Relaxed surfaces of Cd5Bi2O8 (I4/mmm)

Miller indices refer to the conventional cell with roughly a = 6.7 Å, c = 9.5 Å. A slab's termination, or an adsorbate's site, needn't be the most stable one. Unless it was free, the lattice is the bulk crystal's, which may come from another functional.

A (001) slab (6 Bi, 15 Cd and 24 O atoms), relaxed in r2SCAN with the first 15 atoms held:
45
Lattice="6.6817 0 0 0 6.6817 0 0 0 26.797" pbc="T T F"
Bi 3.341 0 12.103
O 1.712 1.712 12.103
O 4.97 1.712 12.103
Bi 0 3.341 12.103
Cd 3.341 3.341 12.103
O 1.712 4.97 12.103
O 4.97 4.97 12.103
O 3.341 3.341 14.386
O 3.341 0 14.54
Cd 1.67 1.67 14.54
Cd 5.011 1.67 14.54
O 0 3.341 14.54
Cd 1.67 5.011 14.54
Cd 5.011 5.011 14.54
O 0 0 14.694
Bi 3.341 0 7.106
Bi 0 3.341 7.106
Cd 0 0 7.402
O 1.584 1.584 7.379
O 5.097 1.584 7.379
O 1.584 5.097 7.379
O 5.097 5.097 7.379
O 3.341 0 9.329
O 0 3.341 9.329
Cd 1.672 1.672 9.633
Cd 5.009 1.672 9.633
Cd 1.672 5.009 9.633
Cd 5.009 5.009 9.633
O 0 0 9.693
O 3.341 3.341 9.886
Cd 0 0 17.049
Bi 3.341 0 17.05
Bi 0 3.341 17.05
O 1.614 1.614 17.098
O 5.068 1.614 17.098
O 1.614 5.068 17.098
O 5.068 5.068 17.098
O 3.341 0 19.313
O 0 3.341 19.313
O 0 0 19.514
Cd 1.711 1.711 19.456
Cd 4.971 1.711 19.456
Cd 1.711 4.971 19.456
Cd 4.971 4.971 19.456
O 3.341 3.341 19.808

A (101) slab (8 Bi, 20 Cd and 32 O atoms), relaxed in r2SCAN with the first 22 atoms held:
60
Lattice="6.6817 0 0 0 11.8167 0 0 0 25.4819" pbc="T T F"
O 1.712 1.209 11.329
O 4.97 1.209 11.329
O 3.341 4.013 11.276
O 1.629 7.117 11.329
O 5.053 7.117 11.329
O 0 9.921 11.276
O 0 4.14 11.363
O 3.341 10.048 11.363
Bi 3.341 0.241 12.741
Cd 1.67 3.195 12.741
Cd 5.011 3.195 12.741
Bi 0 6.149 12.741
Cd 1.67 9.104 12.741
Cd 5.011 9.104 12.741
O 3.341 2.251 14.119
O 0 8.159 14.119
O 0 2.378 14.206
O 1.629 5.182 14.153
O 5.053 5.182 14.153
O 3.341 8.286 14.206
O 1.712 11.09 14.153
O 4.97 11.09 14.153
Bi 2.887 3.979 7.139
Cd 4.914 0.803 7.537
O 4.521 2.886 7.731
Cd 5.161 6.979 7.655
O 3.462 5.652 8.251
O 4.896 8.885 8.599
O 1.794 3.291 8.735
O 6.624 0.285 8.764
O 1.702 8.986 8.812
O 3.479 0.127 8.928
O 6.541 5.95 8.881
Cd 1.651 10.962 9.669
Cd 3.373 2.142 9.927
Bi 3.239 8.149 9.938
Cd 6.676 8.091 9.92
Cd 1.656 5.195 9.999
Cd 5.118 10.836 10.003
Bi 0.051 1.976 10.134
Cd 4.889 5.157 10.148
Cd 1.548 1.234 15.334
Bi 3.392 4.415 15.348
Cd 4.997 1.195 15.483
Cd 1.777 7.371 15.479
Bi 6.58 10.059 15.544
Cd 0.032 4.249 15.555
Cd 3.335 10.116 15.562
Cd 4.991 7.245 15.812
O 3.2 0.44 16.601
O 0.138 6.263 16.554
O 5.135 3.1 16.747
O 3.284 6.106 16.718
O 5.043 9.221 16.67
O 1.555 9.322 16.883
O 0.121 0.738 17.231
O 1.18 3.504 17.751
Cd 1.82 11.228 17.827
Cd 1.573 5.588 17.945
Bi 6.227 2.411 18.343

A (211) slab (8 Bi, 20 Cd and 32 O atoms), relaxed in r2SCAN with the first 22 atoms held:
60
Lattice="6.7875 0 0 -3.0789 11.2197 0 0 0 25.9327" pbc="T T F"
Cd 3.394 1.99 10.846
Cd -1.539 7.599 10.846
Bi 1.854 7.599 10.846
O 3.499 6.036 11.507
O 1.685 0.413 11.578
O 4.927 0.354 11.606
O 0.105 6.061 11.561
Cd 1.749 4.523 12.275
Bi 5.143 4.523 12.275
Cd 0.21 10.133 12.275
Cd 3.604 10.133 12.275
O -1.429 8.692 12.944
O 0 3.009 13.042
O 3.394 2.984 12.989
O 1.813 8.632 12.971
Bi 1.644 1.446 13.703
Cd 5.038 1.446 13.703
Cd 0.105 7.056 13.703
O 5.184 5.479 14.435
O 0.21 11.103 14.364
O 3.604 11.127 14.417
O 1.639 5.42 14.463
O 4.057 9.433 7.073
Bi 4.463 2.385 7.349
O 2.765 3.532 7.571
Cd 3.238 7.724 7.78
O -0.014 0.718 8.558
O 5.689 3.625 8.576
Cd -0.114 5.592 8.599
Bi -1.761 10.334 8.649
Cd 1.024 2.579 8.736
O 1.762 6.539 8.741
O 3.655 1.113 8.788
O 4.833 6.6 8.879
Cd 3.402 4.953 9.215
Cd 1.929 10.797 9.521
O 3.61 9.29 10.063
O 0.317 9.018 10.243
O 2.06 3.604 10.347
Cd -1.624 9.549 14.996
Cd 3.426 4.06 15.14
Bi 1.77 9.594 15.076
Cd 0.035 3.996 15.151
O 5.191 2.529 15.739
O 0.186 8.161 15.788
O 1.754 2.765 16.149
O 3.382 7.821 16.297
Cd 1.732 6.411 16.447
Cd 6.472 0.88 16.695
Bi -1.691 6.699 16.867
O -1.874 10.552 16.965
O 3.671 5.026 17.356
O 0.435 4.96 17.517
O 1.808 10.347 17.495
Cd 5.13 3.543 17.787
Cd -0.134 9.633 17.868
Bi 1.63 3.351 18.136
Cd 3.502 9.267 18.127
O -0.152 2.267 18.461
O -1.553 8.067 18.544

A (110) slab (6 Bi, 15 Cd and 24 O atoms), relaxed in r2SCAN with the first 15 atoms held:
45
Lattice="6.7875 0 0 0.2099 6.7842 0 0 0 26.3303" pbc="T T F"
O 3.394 0 12.013
Cd 1.749 1.696 12.013
Bi 5.143 1.696 12.013
O 0.105 3.392 12.013
O 3.499 3.392 11.955
Bi 1.854 5.088 12.013
Cd 5.248 5.088 12.013
O 0 0 12.072
Cd 0 0 14.376
Cd 3.394 0 14.376
O 1.639 1.589 14.376
O 5.184 1.654 14.376
Cd 0.105 3.392 14.376
O 1.813 5.13 14.376
O 5.359 5.195 14.376
O 0 0 6.99
Bi 5.071 1.771 6.99
Bi 1.927 5.014 6.99
O 3.499 3.392 7.206
O 3.394 0 7.308
O 0.105 3.392 7.308
Cd 1.536 1.489 7.587
Cd 5.461 5.295 7.587
O 5.085 1.756 9.073
O 1.913 5.028 9.073
Cd 3.394 0 9.62
Cd 0.105 3.392 9.62
Cd 3.499 3.392 9.589
O 1.878 1.821 9.737
O 5.119 4.963 9.737
O 0 0 16.693
O 3.394 0 16.763
Cd 1.756 1.703 16.82
O 0.105 3.392 16.763
Cd 5.241 5.082 16.82
Bi 5.132 1.707 16.903
O 3.499 3.392 16.86
Bi 1.865 5.077 16.903
O 5.086 1.755 19.027
O 1.911 5.029 19.027
O 1.918 1.859 19.089
O 5.08 4.925 19.089
Cd 3.394 0 19.237
Cd 0.105 3.392 19.237
Cd 3.499 3.392 19.275
